Relaxed surfaces of ScSBr (Pmmn)

Miller indices refer to the conventional cell with roughly a = 3.8 Å, b = 5.1 Å, c = 9.0 Å. A slab's termination, or an adsorbate's site, needn't be the most stable one. Unless it was free, the lattice is the bulk crystal's, which may come from another functional.

A (001) slab (4 Br, 4 S and 4 Sc atoms), relaxed in r2SCAN+rVV10:
12
Lattice="3.758 0 0 0 5.0905 0 0 0 28.7696" pbc="T T F"
Br 2.819 1.273 7.488
Sc 0.94 1.273 9.364
S 0.94 3.818 9.665
S 2.819 1.273 11.124
Sc 2.819 3.818 11.422
Br 0.94 3.818 13.293
Br 2.819 1.273 15.476
Sc 0.94 1.273 17.348
S 0.94 3.818 17.645
S 2.819 1.273 19.104
Sc 2.819 3.818 19.406
Br 0.94 3.818 21.282

A (001) slab (6 Br, 6 S and 6 Sc atoms), relaxed in r2SCAN+rVV10 with the first 6 atoms held:
18
Lattice="3.758 0 0 0 5.0905 0 0 0 36.8397" pbc="T T F"
Br 2.819 1.273 15.52
Sc 0.94 1.273 17.392
S 0.94 3.818 17.69
S 2.819 1.273 19.149
Sc 2.819 3.818 19.448
Br 0.94 3.818 21.32
Br 2.819 1.273 7.488
Sc 0.94 1.273 9.364
S 0.94 3.818 9.665
S 2.819 1.273 11.124
Sc 2.819 3.818 11.422
Br 0.94 3.818 13.293
Br 2.819 1.273 23.546
Sc 0.94 1.273 25.418
S 0.94 3.818 25.716
S 2.819 1.273 27.175
Sc 2.819 3.818 27.476
Br 0.94 3.818 29.352
